Relaxed structures from a DFT study of Pt on Ga's site in GaAlAs2 (P-4m2)

They can include metastable forms and reference structures, such as a clean host or a free molecule. Learned potentials proposed many of the starting structures, and made any amorphous part.

A periodic cell (Al12As24Ga11Pt, charge +1, net moment 2 μB), relaxed in DD-RSH-CAM:
48
Lattice="-4.0142 -8.0284 -5.6691 4.0142 -8.0284 5.6691 -8.0284 4.0142 5.6691" pbc="T T T"
Pt -4.009 -8.024 -5.663
Al -6.064 -6.04 -2.82
As -2.022 -12.05 -1.435
As -6.024 -8.029 -1.411
As -2.005 -8.028 -1.409
As -6.023 -4.012 -1.437
As -2.022 -4.007 -1.444
Ga -4.016 -8.026 0.012
Ga -8.029 -4.023 0.004
Ga -4.021 -4.018 0
As 0.013 -10.061 1.43
As -4.02 -10.04 1.433
As -8.021 -6.025 1.429
As -4.013 -6.019 1.425
As 0.007 -5.997 1.429
As -8.024 -2.003 1.411
As -4.019 -2.009 1.419
As 0.006 -1.95 1.446
As -0.016 -14.111 1.457
Al -6.036 -10.038 2.824
Al -2.006 -10.04 2.827
Al -10.006 -6.003 2.845
Al -6.016 -6.022 2.832
Al -2.008 -6.016 2.828
Al -10.008 -2.031 2.833
Al -6.025 -2.011 2.824
Al -2.031 -1.985 2.839
As -6.012 -8.04 4.23
As -1.994 -8.03 4.225
As -6.022 -4.014 4.229
As -2.005 -4.01 4.223
As -6.017 0.001 4.228
As -6.042 -12.049 4.26
As 2.032 -8.019 4.266
Ga -8.025 -8.069 5.624
Ga -4.014 -4.015 5.649
Ga -8.027 0.035 5.621
Ga -4.002 -8.031 5.652
Ga 0 -8.03 5.674
Ga -8.015 -4.012 5.662
Ga -0.01 -4.003 5.666
Ga -4.022 0.002 5.675
As -4.01 -6.023 7.075
As -0.016 -6.01 7.087
As -4.013 -2.017 7.078
Al -5.995 -6.024 8.489
Al -2.024 -6.03 8.49
Al -6 -1.996 8.487

A periodic cell (Al12As24Ga11Pt, net moment 1 μB), relaxed in DD-RSH-CAM:
48
Lattice="-4.0142 -8.0284 -5.6691 4.0142 -8.0284 5.6691 -8.0284 4.0142 5.6691" pbc="T T T"
Al -6.034 -6.031 -2.81
As -1.998 -12.085 -1.428
As -6.026 -8.022 -1.4
As -1.988 -8.023 -1.386
As -6.05 -4.006 -1.42
As -2.012 -3.971 -1.423
Ga -4.012 -8.025 0.019
Ga -8.102 -4.018 -0.018
Ga -4.028 -4 0.003
As 0.004 -10.105 1.391
As -4.018 -10.046 1.429
As -8.029 -6.017 1.43
As -4.014 -6.011 1.429
As -0.018 -5.954 1.385
As -8.028 -2.004 1.411
As -3.997 -1.991 1.423
As 0.034 -14.188 1.528
As 0.066 -1.873 1.526
Al -6.04 -10.069 2.818
Al -1.997 -10.048 2.821
Al -6.024 -6.029 2.834
Al -2.003 -6.019 2.828
Al -6.02 -1.997 2.818
Al -9.978 -6.02 2.904
Al -9.986 -2.006 2.887
Al -1.998 -1.98 2.852
As 2.025 -8.011 4.132
As -6.028 -8.06 4.221
As -1.981 -8.038 4.224
As -6.025 -4.011 4.224
As -1.999 -4.015 4.228
As -6.031 0.018 4.226
As -6.123 -12.058 4.251
Ga -4.005 -8.04 5.634
Ga 0.063 -8.03 5.627
Ga -4.014 -4.022 5.646
Ga -8.02 -8.172 5.664
Pt 3.905 -8.033 5.668
Ga -8.01 -4.012 5.684
Ga 0.008 -4.02 5.667
Ga -4.031 0.01 5.671
Ga -8.026 0.138 5.665
As -4.006 -6.038 7.062
As 0.011 -6.031 7.082
As -4.018 -2.013 7.063
Al -6.035 -1.992 8.437
Al -6.016 -6.024 8.45
Al -2.007 -6.011 8.477

A periodic cell (Al12As24Ga11Pt, charge -1, net moment 2 μB), relaxed in DD-RSH-CAM:
48
Lattice="-4.0142 -8.0284 -5.6691 4.0142 -8.0284 5.6691 -8.0284 4.0142 5.6691" pbc="T T T"
Al -1.99 -10.058 -2.79
Al -5.985 -6.016 -2.841
Al -1.986 -5.994 -2.791
As -1.988 -12.085 -1.419
As -6.016 -8.022 -1.43
As -1.993 -8.026 -1.42
As -6.049 -4.011 -1.42
As -1.991 -3.973 -1.41
Ga 0.003 -12.145 0.028
Ga -4.007 -8.026 0.002
Ga 0.003 -8.026 0.007
Ga -8.101 -4.01 -0.02
Ga -4.018 -3.995 -0.006
Ga 0.005 -3.918 0.033
As -0.01 -10.076 1.384
As -4.018 -10.041 1.425
As -8.036 -6.018 1.428
As -4.014 -6.01 1.423
As -0.018 -5.986 1.392
As -8.033 -2.003 1.422
As -3.989 -1.993 1.426
As 0.06 -14.125 1.481
As 0.059 -1.939 1.485
Al -6.034 -10.067 2.834
Al -1.999 -10.045 2.826
Al -6.026 -6.028 2.831
Al -2.003 -6.026 2.833
Al -6.014 -1.991 2.819
Al -1.966 -2.003 2.833
As 2.019 -8.027 4.126
As -6.036 -8.047 4.227
As -1.994 -8.039 4.235
As -6.024 -4.009 4.224
As -2.011 -4.02 4.239
As -6.034 0.016 4.231
As -6.119 -12.043 4.262
Ga -4.016 -8.034 5.647
Ga 0.069 -8.031 5.621
Pt 3.907 -8.034 5.662
Ga -4.02 -4.026 5.666
Ga 0.01 -4.028 5.667
Ga -4.018 0.01 5.658
As -4.013 -6.037 7.087
As 0.018 -6.036 7.09
As -4.019 -2.004 7.073
Al -6.043 -6.021 8.466
Al -2.001 -5.995 8.501
Al -6.043 -2.01 8.462

A periodic cell (Al12As24Ga11Pt, charge -2, net moment 1 μB), relaxed in DD-RSH-CAM:
48
Lattice="-4.0142 -8.0284 -5.6691 4.0142 -8.0284 5.6691 -8.0284 4.0142 5.6691" pbc="T T T"
Al -2.03 -10.054 -2.818
Al -5.989 -6.001 -2.843
Al -2.029 -5.988 -2.821
As -1.996 -12.078 -1.429
As -6.025 -8.012 -1.425
As -1.991 -8.018 -1.44
As -5.992 -3.995 -1.416
As -1.963 -3.973 -1.42
Ga -8.028 -8.025 0.018
Ga -3.998 -8.01 -0.014
Ga -0.01 -8.021 0.016
Ga -8.031 -3.998 -0.032
Ga -3.978 -3.981 -0.007
Ga -0.029 -12.162 0.06
Ga 0.009 -3.894 0.062
As -0.002 -10.068 1.394
As -4.007 -10.017 1.407
As -8.037 -6.007 1.438
As -4.022 -6 1.426
As -0.014 -5.982 1.403
As -8.039 -1.999 1.437
As -4.003 -1.992 1.443
As 0.011 -14.175 1.462
As 0.016 -1.885 1.467
Al -5.996 -10.078 2.849
Al -1.998 -10.031 2.827
Al 1.978 -9.988 2.845
Al 1.974 -6.07 2.843
Al -6.034 -6.03 2.849
Al -2.011 -6.022 2.837
Al -6.024 -1.98 2.84
Al -1.969 -2.001 2.839
As -5.99 -12.034 4.245
As -6.063 -8.048 4.249
As -2.048 -8.03 4.245
As 1.996 -8.029 4.234
As -6.025 -4.004 4.243
As -2.028 -4.018 4.252
As -6.026 0.03 4.251
Ga 0.02 -8.038 5.612
Ga -4.051 -8.019 5.677
Ga -4.022 -4.026 5.7
Ga 0.007 -4.024 5.668
As -4.012 -6.029 7.134
As 0.021 -6.045 7.074
As -4.017 -2.008 7.118
Al -1.961 -5.968 8.517
Pt -4.011 -4.017 11.266

A periodic cell (Al12As24Ga11Pt, charge -3), relaxed in DD-RSH-CAM:
48
Lattice="-4.0142 -8.0284 -5.6691 4.0142 -8.0284 5.6691 -8.0284 4.0142 5.6691" pbc="T T T"
Al -2.07 -10.095 -2.858
Al -5.952 -6.001 -2.887
Al -2.062 -5.982 -2.847
As -6.014 -8.03 -1.47
As -2.001 -8.038 -1.488
As -1.993 -12.099 -1.436
As -6 -4.011 -1.426
As -1.95 -3.993 -1.42
Ga -8.049 -4.005 -0.053
Ga -3.996 -8.035 -0.043
Ga -0.026 -8.038 -0.016
Ga -3.976 -3.992 -0.029
Ga -0.04 -12.134 0.077
Ga 0.01 -3.966 0.079
As 0.025 -14.137 1.406
As -4.015 -10.035 1.394
As -0.015 -10.05 1.383
As -8.047 -6.023 1.421
As -4.021 -6.02 1.403
As -0.011 -6.041 1.406
As -8.048 -2.014 1.433
As -3.995 -2.006 1.427
As 0.011 -1.962 1.402
Al -2.006 -10.043 2.819
Al -6.037 -6.049 2.828
Al -2.015 -6.049 2.829
Al -6.019 -1.993 2.822
Al -1.937 -2.037 2.8
Al -6.001 -10.094 2.858
Al 1.963 -10 2.852
Al 1.975 -6.117 2.863
As -6.018 -12.046 4.245
As -6.075 -8.051 4.244
As 2.061 -8.068 4.248
As -2.051 -8.049 4.245
As -6.024 -4.022 4.227
As -2.038 -4.04 4.241
As -6.027 0.006 4.245
Ga 0.055 -8.053 5.579
Ga -4.059 -8.033 5.67
Ga -4.024 -4.048 5.702
Ga 0.006 -4.049 5.653
Ga -4 -0.014 5.661
As 0.024 -6.067 7.065
As -4.019 -6.05 7.138
As -4.02 -2.02 7.113
Al -1.96 -5.975 8.524
Pt -3.982 -4.033 11.28

A periodic cell (Al12As24Ga11Pt, charge +3), relaxed in DD-RSH-CAM:
48
Lattice="-4.0142 -8.0284 -5.6691 4.0142 -8.0284 5.6691 -8.0284 4.0142 5.6691" pbc="T T T"
Pt -4.003 -8.03 -5.591
Al -6.078 -6.052 -2.832
As -2.055 -4.041 -1.459
As -2.033 -12.021 -1.422
As -6 -8.039 -1.429
As -2.024 -8.042 -1.417
As -6.055 -4.024 -1.444
Ga -4.041 -12.008 0
Ga -4.019 -8.032 0.019
Ga -4.045 -4.04 -0.007
Ga -8.034 -4.033 0.056
As -0.03 -14.02 1.374
As -8.014 -6.049 1.425
As -4.001 -6.025 1.419
As -0.011 -2.061 1.354
As -8.021 -1.991 1.407
As -4.023 -2.029 1.41
As -4.03 -10.045 1.459
As 0.014 -10.01 1.471
As 0.024 -6.042 1.464
Al -6.068 -9.985 2.82
Al -2.016 -10.04 2.84
Al -10.014 -5.995 2.806
Al -5.997 -6.013 2.817
Al -2.005 -6.012 2.826
Al -10.012 -2.061 2.8
Al -6.022 -2.034 2.812
Al -2.043 -1.985 2.815
As -5.986 -8.013 4.235
As -1.95 -8.025 4.224
As -6.02 -4.02 4.222
As -1.991 -4 4.206
As -6.008 -0.024 4.217
As -6.118 -12.038 4.292
As 2.105 -8.017 4.318
Ga -3.969 -8.026 5.647
Ga -8.01 -7.944 5.58
Ga -8.011 -4.012 5.632
Ga -4.008 -4.003 5.619
Ga -8.035 -0.096 5.558
Ga -4.006 0 5.644
Ga -0.006 -8.021 5.749
As -4.011 -6.005 7.049
As -0.039 -5.97 7.112
As -4.006 -2.015 7.055
Al -5.961 -6.062 8.485
Al -2.073 -6.065 8.493
Al -5.957 -1.949 8.486

A periodic cell (Al12As24Ga11Pt, charge +1), relaxed in DD-RSH-CAM:
48
Lattice="-4.0142 -8.0284 -5.6691 4.0142 -8.0284 5.6691 -8.0284 4.0142 5.6691" pbc="T T T"
Al -1.959 -10.027 -2.751
Al -6.041 -6.034 -2.787
As -1.991 -12.079 -1.411
As -6.022 -8.023 -1.39
As -1.99 -8.023 -1.37
As -6.103 -4.007 -1.403
As -2.038 -3.977 -1.401
Ga -4.005 -12.05 0.004
Ga -4.014 -8.021 0.033
Ga -8.171 -4.017 0.014
Ga -4.061 -4.001 0.019
Ga -0.009 -3.901 -0.007
As -4.013 -10.052 1.437
As 0.005 -10.1 1.401
As -8.049 -6.018 1.435
As -4.016 -6.01 1.438
As -0.006 -5.969 1.408
As -8.041 -1.997 1.41
As -3.998 -1.992 1.437
As 0.043 -14.151 1.543
As 0.045 -1.902 1.531
Al -1.995 -10.057 2.828
Al -6.065 -10.017 2.772
Al -6.03 -6.019 2.828
Al -1.998 -6.019 2.832
Al -6.031 -1.998 2.815
Al -9.977 -2.005 2.91
Al -2.015 -1.985 2.875
As 2.135 -8.029 4.097
As -6.205 -12.042 4.187
As -6.007 -8.051 4.213
As -1.913 -8.044 4.219
As -6.029 -4.007 4.218
As -1.99 -4.021 4.234
As -6.05 0.016 4.222
Ga -3.965 -8.055 5.607
Ga -4.017 -4.022 5.626
Ga -7.996 -8.153 5.654
Ga 0.129 -8.035 5.66
Pt 3.943 -8.024 5.688
Ga -8.003 -4.012 5.682
Ga -4.042 0.031 5.651
As -4.012 -6.049 7.022
As -4.026 -2 7.022
As 0.016 -6.024 7.096
Al -5.997 -6.074 8.426
Al -2.041 -6.049 8.444
Al -6.002 -1.96 8.428

A periodic cell (Al12As24Ga11Pt, charge -1), relaxed in DD-RSH-CAM:
48
Lattice="-4.0142 -8.0284 -5.6691 4.0142 -8.0284 5.6691 -8.0284 4.0142 5.6691" pbc="T T T"
Al -6.083 -5.971 -2.77
Al -2.043 -6.012 -2.819
As -2.003 -12.066 -1.415
As -6.027 -8.001 -1.402
As -1.992 -8.008 -1.397
As -6.024 -3.954 -1.389
As -1.989 -3.959 -1.441
Ga -4.018 -12.026 -0.001
Ga -8.034 -8.031 0.019
Ga -4.011 -8.013 0.018
Ga 0.008 -8.013 0.023
Ga -8.072 -4.021 -0.017
Ga -3.991 -3.974 0.002
Ga -0.026 -12.185 0.052
As 0.02 -10.076 1.416
As -4.033 -10.025 1.443
As -8.012 -6.02 1.442
As -4.018 -5.995 1.432
As -0.031 -5.935 1.372
As -8.058 -2.01 1.43
As -3.99 -1.97 1.429
As -0.097 -14.193 1.54
As 0.126 -1.842 1.492
Al -1.998 -10.014 2.826
Al -2.007 -5.997 2.832
Al 1.957 -6.001 2.788
Al -6.025 -2 2.821
Al -1.948 -1.942 2.815
Al -6.04 -10.121 2.869
Al -9.971 -6.021 2.906
Al -6.021 -6.047 2.858
As -6.039 -12.144 4.238
As -2.023 -8.01 4.237
As 2.032 -7.938 4.203
As -6.024 -4.014 4.235
As -2.009 -3.977 4.219
As -6.017 0.009 4.231
As -6.06 -8.08 4.25
Pt -8.037 -12.017 5.649
Ga 0.048 -8.016 5.6
Ga -4.039 -8.033 5.663
Ga -4.011 -4.012 5.666
Ga -8.012 0.161 5.673
As 0.019 -6.031 7.049
As -4.006 -6.026 7.091
As -4.024 -2.012 7.102
Al -1.962 -6.03 8.457
Al -6.006 -5.944 8.511

A periodic cell (Al12As24Ga11Pt, net moment 3 μB), relaxed in DD-RSH-CAM:
48
Lattice="-4.0142 -8.0284 -5.6691 4.0142 -8.0284 5.6691 -8.0284 4.0142 5.6691" pbc="T T T"
Pt -4.009 -8.025 -5.647
Al -6.026 -6.024 -2.845
As -2.012 -12.046 -1.434
As -6.016 -8.029 -1.439
As -2.006 -8.029 -1.439
As -6.028 -4.015 -1.434
As -2.007 -4.011 -1.438
Ga -4.01 -8.028 -0.006
Ga -8.039 -4.016 0
Ga -4.015 -4.012 -0.008
As 0 -14.047 1.423
As -4.019 -10.035 1.427
As 0.006 -10.034 1.427
As -8.028 -6.025 1.425
As -4.01 -6.019 1.418
As 0.01 -6.024 1.435
As -8.03 -2.003 1.418
As -4.014 -2.01 1.421
As 0 -2.014 1.41
Al -6.03 -10.039 2.839
Al -2.007 -10.037 2.831
Al -10.04 -6.021 2.823
Al -6.017 -6.022 2.828
Al -2.006 -6.021 2.833
Al -10.034 -2.009 2.824
Al -6.023 -2.008 2.825
Al -2.003 -2.004 2.822
As -6.024 -8.029 4.233
As -2.001 -8.031 4.235
As -6.021 -4.014 4.23
As -2.014 -4.012 4.232
As -6.022 -0.003 4.231
As -6.046 -12.041 4.256
As 2.04 -8.033 4.263
Ga -8.031 -8.031 5.657
Ga -4.013 -8.027 5.661
Ga 0.014 -8.029 5.67
Ga -8.026 -4.012 5.662
Ga -4.017 -4.019 5.668
Ga -0.006 -4.01 5.665
Ga -8.028 -0.005 5.655
Ga -4.012 0.001 5.661
As -4.015 -6.026 7.094
As -0.009 -6.015 7.092
As -4.013 -2.008 7.086
Al -6.012 -6.018 8.507
Al -2.016 -6.017 8.51
Al -6.004 -2.014 8.511
